Relaxed structures from a DFT study of Ni substituting for Al at the Σ3 (112)[1-10] symmetric tilt grain boundary in CsCl-type NiAl

They can include metastable forms and reference structures, such as a clean host or a free molecule. Learned potentials proposed many of the starting structures, and made any amorphous part.

A slab (Al87Ni89), relaxed in r2SCAN with the first 24 atoms held:
176
Lattice="8.0999 4.9602 0 -8.0999 4.9602 0 0 0 37.57" pbc="T T F"
Al -3.037 2.486 18.064
Al 1.013 2.486 18.064
Ni -7.087 4.933 18.107
Ni -3.037 4.933 18.107
Ni 1.013 4.933 18.107
Ni 5.063 4.933 18.107
Al -3.037 7.446 18.064
Al 1.013 7.446 18.064
Al -1.012 0.849 19.371
Ni -5.062 3.335 19.375
Ni -1.012 3.335 19.375
Ni 3.038 3.335 19.375
Al -5.062 5.809 19.371
Al -1.012 5.809 19.371
Al 3.038 5.809 19.371
Ni -1.012 8.295 19.375
Ni -7.087 4.955 20.629
Ni -3.037 4.955 20.629
Ni 1.013 4.955 20.629
Ni 5.063 4.955 20.629
Al -3.037 2.508 20.678
Al 1.013 2.507 20.678
Al -3.037 7.468 20.678
Al 1.013 7.468 20.678
Al 1.007 4.109 6.504
Al 5.068 4.11 6.504
Al -3.2 4.042 6.577
Al 1.175 9.002 6.578
Ni 1.012 1.569 6.665
Ni -3.036 6.531 6.665
Ni 1.077 6.512 6.678
Ni 4.998 6.513 6.678
Al -1.04 2.451 7.487
Al 3.037 2.541 7.494
Al -0.985 7.411 7.488
Ni 3.037 7.554 7.537
Ni -1.042 4.95 7.592
Ni 3.037 5.041 7.585
Ni 7.116 4.95 7.592
Ni -5.061 5.095 7.647
Ni 0.986 3.289 8.806
Ni 5.086 3.289 8.806
Al 1.012 5.778 8.839
Al 5.061 5.778 8.839
Al 0.996 0.812 8.854
Ni -2.998 3.277 8.851
Al -3.021 5.773 8.854
Ni 0.97 8.236 8.852
Al -5.063 4.125 9.89
Al -1.01 4.147 9.943
Al 3.037 4.151 9.915
Ni -5.063 6.646 9.927
Ni 3.038 6.648 9.926
Al -1.016 9.107 9.944
Ni -1.014 1.68 9.962
Ni -1.011 6.641 9.963
Al 1.015 2.475 11.137
Ni -7.085 4.942 11.144
Ni -3.039 4.942 11.145
Ni 1.011 4.947 11.138
Ni 5.064 4.948 11.139
Al -3.04 7.436 11.137
Al -3.039 2.472 11.15
Al 1.015 7.431 11.15
Al -1.011 0.826 12.298
Ni -5.062 3.316 12.27
Ni -1.008 3.3 12.292
Ni 3.038 3.308 12.265
Al -5.062 5.794 12.281
Al -1.013 5.786 12.298
Al 3.038 5.797 12.277
Ni -1.016 8.261 12.292
Ni 1.015 1.662 13.478
Al -3.037 4.139 13.467
Al 1.018 4.14 13.463
Al 5.059 4.14 13.463
Ni -3.039 6.622 13.478
Ni 1.013 6.622 13.485
Ni 5.063 6.622 13.484
Al 1.014 9.099 13.467
Al -1.01 2.482 14.647
Al 3.038 2.488 14.639
Ni -5.062 4.972 14.624
Ni -1.011 4.965 14.631
Ni 3.038 4.975 14.625
Ni 7.088 4.965 14.632
Al -1.013 7.442 14.647
Al 3.038 7.449 14.639
Al 1.014 0.831 15.806
Ni -3.036 3.326 15.789
Ni 1.015 3.328 15.788
Ni 5.062 3.328 15.789
Al -3.038 5.791 15.806
Al 1.014 5.79 15.808
Al 5.062 5.79 15.808
Ni 1.013 8.287 15.789
Ni -1.012 1.649 17.018
Al -5.062 4.143 16.983
Al -1.012 4.14 16.986
Al 3.038 4.143 16.983
Ni -5.062 6.614 17.016
Ni -1.012 6.609 17.018
Ni 3.038 6.614 17.016
Al -1.012 9.1 16.986
Ni -1.012 1.669 21.724
Ni -5.062 6.629 21.723
Ni -1.012 6.629 21.724
Ni 3.038 6.629 21.723
Al -5.062 4.16 21.757
Al -1.012 4.16 21.757
Al 3.038 4.16 21.757
Al -1.012 9.12 21.757
Al 1.013 0.85 22.933
Al -3.037 5.81 22.933
Al 1.013 5.81 22.933
Al 5.063 5.81 22.933
Ni -3.037 3.347 22.957
Ni 1.013 3.347 22.957
Ni 5.063 3.347 22.957
Ni 1.013 8.307 22.957
Al -1.012 2.504 24.09
Al 3.038 2.503 24.09
Ni -5.062 4.99 24.106
Ni -1.011 4.99 24.106
Ni 3.038 4.99 24.106
Ni 7.088 4.99 24.106
Al -1.012 7.464 24.09
Al 3.038 7.464 24.09
Ni 1.013 1.689 25.272
Al -3.037 4.169 25.287
Al 1.013 4.169 25.287
Al 5.063 4.169 25.287
Ni -3.037 6.649 25.272
Ni 1.013 6.649 25.272
Ni 5.063 6.649 25.272
Al 1.013 9.129 25.287
Al -1.012 0.849 26.434
Ni -5.062 3.314 26.431
Ni -1.012 3.314 26.431
Ni 3.038 3.314 26.431
Al -5.062 5.809 26.434
Al -1.012 5.809 26.434
Al 3.038 5.809 26.434
Ni -1.012 8.274 26.431
Al -3.037 2.521 27.634
Al 1.013 2.521 27.634
Ni -7.087 5.019 27.626
Ni -3.037 5.019 27.626
Ni 1.013 5.019 27.626
Ni 5.063 5.019 27.626
Al -3.037 7.481 27.634
Al 1.013 7.481 27.634
Al -5.062 4.145 28.73
Al -1.013 4.145 28.73
Al 3.037 4.145 28.73
Al -1.013 9.105 28.73
Ni -1.012 1.666 28.764
Ni -5.062 6.626 28.764
Ni -1.012 6.626 28.764
Ni 3.038 6.626 28.764
Ni -3.038 3.359 29.967
Ni 1.012 3.359 29.967
Ni 5.061 3.359 29.967
Ni 1.011 8.319 29.967
Al 1.012 0.858 30.068
Al -3.038 5.818 30.068
Al 1.012 5.818 30.068
Al 5.062 5.818 30.068
Ni -5.063 4.914 30.918
Ni -1.013 4.914 30.918
Ni 3.037 4.914 30.918
Ni 7.087 4.914 30.918
Al -1.013 2.483 31.067
Al 3.037 2.483 31.067
Al -1.013 7.443 31.067
Al 3.037 7.443 31.067

A slab (Al87Ni89, net moment 0.4 μB), relaxed in r2SCAN with the first 24 atoms held:
176
Lattice="8.0999 4.9602 0 -8.0999 4.9602 0 0 0 37.57" pbc="T T F"
Al -3.037 2.486 18.064
Al 1.013 2.486 18.064
Ni -7.087 4.933 18.107
Ni -3.037 4.933 18.107
Ni 1.013 4.933 18.107
Ni 5.063 4.933 18.107
Al -3.037 7.446 18.064
Al 1.013 7.446 18.064
Al -1.012 0.849 19.371
Ni -5.062 3.335 19.375
Ni -1.012 3.335 19.375
Ni 3.038 3.335 19.375
Al -5.062 5.809 19.371
Al -1.012 5.809 19.371
Al 3.038 5.809 19.371
Ni -1.012 8.295 19.375
Ni -7.087 4.955 20.629
Ni -3.037 4.955 20.629
Ni 1.013 4.955 20.629
Ni 5.063 4.955 20.629
Al -3.037 2.508 20.678
Al 1.013 2.507 20.678
Al -3.037 7.468 20.678
Al 1.013 7.468 20.678
Al -3.039 4.104 6.503
Al 1.011 4.104 6.503
Al 5.061 4.104 6.503
Al 1.011 9.064 6.503
Ni 1.011 1.575 6.651
Ni -3.039 6.535 6.651
Ni 1.011 6.535 6.651
Ni 5.061 6.535 6.651
Al -1.013 2.481 7.501
Al 3.037 2.481 7.501
Al -1.013 7.441 7.501
Al 3.037 7.441 7.501
Ni -5.064 4.982 7.604
Ni -1.014 4.982 7.604
Ni 3.036 4.982 7.604
Ni 7.086 4.982 7.604
Al 1.012 0.808 8.839
Ni -3.038 3.288 8.805
Ni 1.012 3.288 8.805
Ni 5.062 3.288 8.805
Al -3.038 5.768 8.84
Al 1.012 5.768 8.839
Al 5.062 5.768 8.839
Ni 1.012 8.248 8.805
Ni -1.012 1.683 9.946
Al -5.063 4.147 9.935
Al -1.013 4.147 9.935
Al 3.037 4.147 9.935
Ni -5.062 6.643 9.946
Ni -1.012 6.644 9.946
Ni 3.038 6.644 9.946
Al -1.013 9.107 9.935
Al -3.037 2.473 11.135
Al 1.013 2.473 11.135
Ni -7.087 4.944 11.144
Ni -3.037 4.944 11.144
Ni 1.013 4.944 11.144
Ni 5.063 4.944 11.144
Al -3.037 7.433 11.135
Al 1.012 7.433 11.135
Al -1.012 0.83 12.292
Ni -5.062 3.303 12.279
Ni -1.012 3.303 12.279
Ni 3.038 3.303 12.279
Al -5.062 5.79 12.292
Al -1.012 5.79 12.292
Al 3.038 5.79 12.292
Ni -1.012 8.263 12.279
Ni 1.013 1.665 13.48
Al -3.037 4.14 13.465
Al 1.013 4.14 13.465
Al 5.063 4.14 13.465
Ni -3.037 6.626 13.48
Ni 1.013 6.626 13.48
Ni 5.063 6.626 13.48
Al 1.013 9.1 13.465
Al -1.012 2.484 14.644
Al 3.038 2.484 14.644
Ni -5.062 4.968 14.627
Ni -1.012 4.968 14.628
Ni 3.038 4.968 14.627
Ni 7.088 4.968 14.628
Al -1.012 7.444 14.644
Al 3.038 7.444 14.644
Al 1.013 0.831 15.806
Ni -3.037 3.327 15.789
Ni 1.014 3.327 15.789
Ni 5.063 3.327 15.789
Al -3.037 5.791 15.806
Al 1.013 5.791 15.806
Al 5.063 5.791 15.806
Ni 1.013 8.287 15.789
Ni -1.012 1.651 17.018
Al -5.062 4.141 16.985
Al -1.012 4.141 16.985
Al 3.038 4.141 16.985
Ni -5.062 6.612 17.018
Ni -1.012 6.612 17.018
Ni 3.038 6.612 17.018
Al -1.012 9.101 16.985
Ni -1.012 1.669 21.718
Ni -5.063 6.63 21.725
Ni -1.012 6.629 21.723
Ni 3.04 6.63 21.725
Al -5.062 4.16 21.757
Al -1.012 4.159 21.754
Al 3.039 4.16 21.757
Al -1.012 9.12 21.758
Al 1.011 0.849 22.934
Al -3.037 5.811 22.932
Al 1.014 5.81 22.932
Al 5.066 5.809 22.934
Ni -3.036 3.348 22.955
Ni 1.013 3.347 22.955
Ni 5.064 3.347 22.959
Ni 1.013 8.306 22.959
Al -1.012 2.496 24.084
Al 3.036 2.504 24.091
Ni -5.064 4.991 24.106
Ni -1.012 4.981 24.1
Ni 3.04 4.991 24.106
Ni 7.088 4.982 24.111
Al -1.012 7.46 24.093
Al 3.041 7.464 24.091
Ni 1.01 1.685 25.271
Al -3.037 4.168 25.286
Al 1.013 4.168 25.286
Al 5.063 4.166 25.293
Ni 5.066 6.646 25.271
Ni -3.045 6.65 25.267
Ni 1.021 6.65 25.267
Al 1.013 9.127 25.293
Al -1.012 0.837 26.436
Ni -5.053 3.32 26.434
Ni -1.012 3.298 26.42
Ni 3.03 3.319 26.434
Al -5.068 5.811 26.436
Al -1.012 5.794 26.409
Al 3.044 5.811 26.436
Ni -1.012 8.265 26.45
Al -3.039 2.518 27.636
Al 1.014 2.518 27.636
Ni -7.096 5.016 27.64
Ni -3.046 5.02 27.631
Ni 1.021 5.02 27.631
Ni 5.072 5.015 27.641
Al -3.047 7.483 27.634
Al 1.023 7.483 27.634
Ni -1.013 1.663 28.75
Al -1.012 4.132 28.714
Al -5.062 4.151 28.735
Al 3.036 4.151 28.735
Ni -1.012 6.574 28.673
Ni -5.061 6.625 28.765
Ni 3.035 6.626 28.766
Al -1.012 9.063 28.763
Ni -3.033 3.379 29.964
Ni 1.008 3.379 29.964
Ni 5.037 3.411 29.969
Ni 1.037 8.37 29.969
Al 1.022 0.879 30.082
Al 5.053 5.839 30.083
Al -2.983 5.89 30.09
Al 0.958 5.889 30.09
Ni -1.013 4.86 30.899
Ni 7.088 4.911 30.913
Ni -5.023 4.96 30.908
Ni 2.999 4.96 30.907
Ni -1.013 7.41 30.861
Al -1.012 2.465 31.059
Al 3.045 2.524 31.064
Al 3.03 7.484 31.065
